Relaxed structures: Ca2HfIr3

Films of Ca2HfIr3 with (10-10) faces were cut to different thicknesses. Each has the bulk's composition, and bare surfaces. Indices refer to the conventional cell of the ordered crystal (P63/mmc). The in-plane lattice was held at the bulk's, and all atoms relaxed.

The (10-10) surface of Ca2HfIr3 (P63/mmc), 4.9 Å film, relaxed in r2SCAN:
12
Lattice="5.7081 0 0 0 8.16 0 0 0 16.4313" pbc="T T F"
Ca 0 0.279 6.32
Ca 0 3.801 6.32
Ir 2.854 2.04 6.454
Ir 1.223 6.12 7.847
Ir 4.485 6.12 7.847
Hf 2.854 0 8.216
Hf 2.854 4.08 8.216
Ir 1.223 2.04 8.585
Ir 4.485 2.04 8.585
Ir 2.854 6.12 9.977
Ca 0 4.359 10.111
Ca 0 7.881 10.111

The (10-10) surface of Ca2HfIr3 (P63/mmc), 4.9 Å film, relaxed in PBEsol:
12
Lattice="5.6417 0 0 0 8.1824 0 0 0 16.4313" pbc="T T F"
Ca 0 0.299 6.353
Ca 0 3.792 6.353
Ir 2.821 2.046 6.478
Ir 1.219 6.137 7.83
Ir 4.422 6.137 7.83
Hf 2.821 0 8.216
Hf 2.821 4.091 8.216
Ir 1.219 2.046 8.602
Ir 4.422 2.046 8.602
Ir 2.821 6.137 9.953
Ca 0 4.39 10.078
Ca 0 7.883 10.078

The (10-10) surface of Ca2HfIr3 (P63/mmc), 9.8 Å film, relaxed in r2SCAN:
24
Lattice="5.7081 0 0 0 8.16 0 0 0 21.3174" pbc="T T F"
Ca 0 0.357 6.364
Ca 0 3.723 6.364
Ir 2.854 2.04 6.466
Ir 1.279 6.12 7.653
Ir 4.429 6.12 7.653
Hf 2.854 0.033 8.094
Hf 2.854 4.047 8.094
Ir 1.348 2.04 9.009
Ir 4.36 2.04 9.009
Ca 0 4.626 9.917
Ca 0 7.614 9.917
Ir 2.854 6.12 10.007
Ir 0 2.04 11.311
Ca 2.854 0.546 11.401
Ca 2.854 3.534 11.401
Ir 1.506 6.12 12.309
Ir 4.202 6.12 12.309
Hf 0 4.113 13.223
Hf 0 8.127 13.223
Ir 1.575 2.04 13.664
Ir 4.133 2.04 13.664
Ir 0 6.12 14.852
Ca 2.854 4.437 14.953
Ca 2.854 7.803 14.953

The (10-10) surface of Ca2HfIr3 (P63/mmc), 9.8 Å film, relaxed in PBEsol:
24
Lattice="5.6417 0 0 0 8.1824 0 0 0 21.3174" pbc="T T F"
Ca 0 0.376 6.435
Ca 0 3.715 6.435
Ir 2.821 2.046 6.522
Ir 1.273 6.137 7.678
Ir 4.369 6.137 7.678
Hf 2.821 0.027 8.128
Hf 2.821 4.064 8.128
Ir 1.347 2.046 9.032
Ir 4.295 2.046 9.032
Ca 0 4.639 9.918
Ca 0 7.634 9.918
Ir 2.821 6.137 10.012
Ir 0 2.046 11.305
Ca 2.821 0.548 11.399
Ca 2.821 3.543 11.399
Ir 1.474 6.137 12.285
Ir 4.168 6.137 12.285
Hf 0 4.118 13.189
Hf 0 8.155 13.189
Ir 1.548 2.046 13.639
Ir 4.094 2.046 13.639
Ir 0 6.137 14.795
Ca 2.821 4.467 14.883
Ca 2.821 7.807 14.883

The (10-10) surface of Ca2HfIr3 (P63/mmc), 14.7 Å film, relaxed in r2SCAN:
36
Lattice="5.7081 0 0 0 8.16 0 0 0 26.2036" pbc="T T F"
Ca 0 0.356 6.319
Ca 0 3.724 6.319
Ir 2.854 2.04 6.48
Ir 1.279 6.12 7.602
Ir 4.429 6.12 7.602
Hf 2.854 0.029 8.097
Hf 2.854 4.051 8.097
Ir 1.324 2.04 8.973
Ir 4.384 2.04 8.973
Ca 0 4.605 9.837
Ca 0 7.635 9.837
Ir 2.854 6.12 9.982
Ir 0 2.04 11.335
Ca 2.854 0.588 11.447
Ca 2.854 3.492 11.447
Ir 1.451 6.12 12.187
Ir 4.257 6.12 12.187
Hf 0 0 13.102
Hf 0 4.08 13.102
Ir 1.451 2.04 14.017
Ir 4.257 2.04 14.017
Ca 2.854 4.668 14.756
Ca 2.854 7.572 14.756
Ir 0 6.12 14.869
Ir 2.854 2.04 16.222
Ca 0 0.525 16.366
Ca 0 3.555 16.366
Ir 1.324 6.12 17.231
Ir 4.384 6.12 17.231
Hf 2.854 4.109 18.107
Hf 2.854 8.131 18.107
Ir 1.279 2.04 18.602
Ir 4.429 2.04 18.602
Ir 2.854 6.12 19.724
Ca 0 4.436 19.885
Ca 0 7.804 19.885

The (10-10) surface of Ca2HfIr3 (P63/mmc), 14.7 Å film, relaxed in PBEsol:
36
Lattice="5.6417 0 0 0 8.1824 0 0 0 26.2036" pbc="T T F"
Ca 0 0.371 6.411
Ca 0 3.72 6.411
Ir 2.821 2.046 6.569
Ir 1.272 6.137 7.645
Ir 4.369 6.137 7.645
Hf 2.821 0.019 8.158
Hf 2.821 4.072 8.158
Ir 1.313 2.046 9.011
Ir 4.329 2.046 9.011
Ca 0 4.625 9.872
Ca 0 7.649 9.872
Ir 2.821 6.137 10.006
Ir 0 2.046 11.355
Ca 2.821 0.59 11.465
Ca 2.821 3.501 11.465
Ir 1.433 6.137 12.209
Ir 4.209 6.137 12.209
Hf 0 0 13.102
Hf 0 4.091 13.102
Ir 1.433 2.046 13.995
Ir 4.209 2.046 13.995
Ca 2.821 4.681 14.738
Ca 2.821 7.592 14.738
Ir 0 6.137 14.848
Ir 2.821 2.046 16.197
Ca 0 0.533 16.331
Ca 0 3.558 16.331
Ir 1.313 6.137 17.193
Ir 4.329 6.137 17.193
Hf 2.821 4.11 18.046
Hf 2.821 8.164 18.046
Ir 1.272 2.046 18.559
Ir 4.369 2.046 18.559
Ir 2.821 6.137 19.635
Ca 0 4.462 19.792
Ca 0 7.811 19.792
